Relaxed crystal structures

Ba3Pt2Bi7 (P2/m), relaxed in r2SCAN+rVV10:
{"group": "P2/m", "cell": {"a": 5.085, "b": 4.999, "c": 15.118, "beta": 95.62}, "sites": [["Ba", "1a", 0, 0, 0], ["Ba", "2n", 0.3145, 0.5, 0.6308], ["Pt", "2m", 0.0527, 0, 0.254], ["Bi", "1e", 0.5, 0.5, 0], ["Bi", "2m", 0.2119, 0, 0.435], ["Bi", "2m", 0.4542, 0, 0.8237], ["Bi", "2n", 0.099, 0.5, 0.1754]]}

Ba4Pt2Bi (I-42d), relaxed in r2SCAN+rVV10:
{"group": "I-42d", "cell": {"a": 10.026, "c": 9.883}, "sites": [["Bi", "4a", 0, 0, 0], ["Pt", "8d", 0.6101, 0.25, 0.125], ["Ba", "16e", 0.0653, 0.8266, 0.3194]]}

Ba3Pt2 (R-3), relaxed in r2SCAN+rVV10:
{"group": "R-3", "cell": {"a": 9.537, "c": 18.845}, "sites": [["Ba", "3a", 0, 0, 0], ["Ba", "6c", 0, 0, 0.1964], ["Ba", "18f", 0.0722, 0.3993, 0.0749], ["Pt", "18f", 0.7364, 0.0491, 0.095]]}

Ba2Pt3 (Cmce), relaxed in r2SCAN+rVV10:
{"group": "Cmce", "cell": {"a": 5.511, "b": 10.536, "c": 8.527}, "sites": [["Ba", "8f", 0, 0.3439, 0.0914], ["Pt", "4a", 0, 0, 0], ["Pt", "8e", 0.25, 0.088, 0.25]]}

Ba8Pt3Bi3 (R3), relaxed in r2SCAN+rVV10:
{"group": "R3", "cell": {"a": 14.182, "c": 8.915}, "sites": [["Pt", "9b", 0.8351, 0.0417, 0.4167], ["Bi", "9b", 0.1672, 0.4581, 0.5876], ["Ba", "3a", 0, 0, 0.1634], ["Ba", "3a", 0, 0, 0.6242], ["Ba", "9b", 0.872, 0.2493, 0.6139], ["Ba", "9b", 0.0376, 0.5961, 0.4785]]}

Ba2Bi (I4/mmm), relaxed in r2SCAN+rVV10:
{"group": "I4/mmm", "cell": {"a": 5.266, "c": 19.185}, "sites": [["Ba", "4c", 0, 0.5, 0], ["Ba", "4e", 0, 0, 0.3204], ["Bi", "4e", 0, 0, 0.1344]]}

Ba7Bi3 (I4/mmm), relaxed in r2SCAN+rVV10:
{"group": "I4/mmm", "cell": {"a": 5.352, "c": 30.68}, "sites": [["Bi", "2a", 0, 0, 0], ["Ba", "2b", 0, 0, 0.5], ["Ba", "8g", 0, 0.5, 0.0968], ["Bi", "4e", 0, 0, 0.1776], ["Ba", "4e", 0, 0, 0.2932]]}

Ba6PtBi2 (Immm), relaxed in r2SCAN+rVV10:
{"group": "Immm", "cell": {"a": 5.23, "b": 15.223, "c": 18.574}, "sites": [["Pt", "4i", 0, 0, 0.1253], ["Bi", "8l", 0, 0.3283, 0.1366], ["Ba", "4i", 0, 0, 0.307], ["Ba", "8l", 0, 0.3438, 0.3241], ["Ba", "2b", 0, 0.5, 0.5], ["Ba", "2d", 0.5, 0, 0.5], ["Ba", "4g", 0, 0.1531, 0], ["Ba", "4h", 0, 0.1662, 0.5]]}

KBa5PtBi2 (Immm), no spin, relaxed in r2SCAN+rVV10:
{"group": "Immm", "cell": {"a": 5.224, "b": 14.992, "c": 18.541}, "sites": [["Pt", "4i", 0, 0, 0.1346], ["Bi", "8l", 0, 0.3259, 0.1365], ["Ba", "4i", 0, 0, 0.3079], ["Ba", "8l", 0, 0.3454, 0.3244], ["K", "2b", 0, 0.5, 0.5], ["K", "2d", 0.5, 0, 0.5], ["Ba", "4g", 0, 0.1503, 0], ["Ba", "4h", 0, 0.1629, 0.5]]}

Ba5Bi3 (P63/mcm), no spin, relaxed in r2SCAN+rVV10:
{"group": "P6_3/mcm", "cell": {"a": 10.22, "c": 7.849}, "sites": [["Ba", "4d", "1/3", "2/3", 0], ["Ba", "6g", 0.2589, 0, 0.25], ["Bi", "6g", 0.611, 0, 0.25]]}
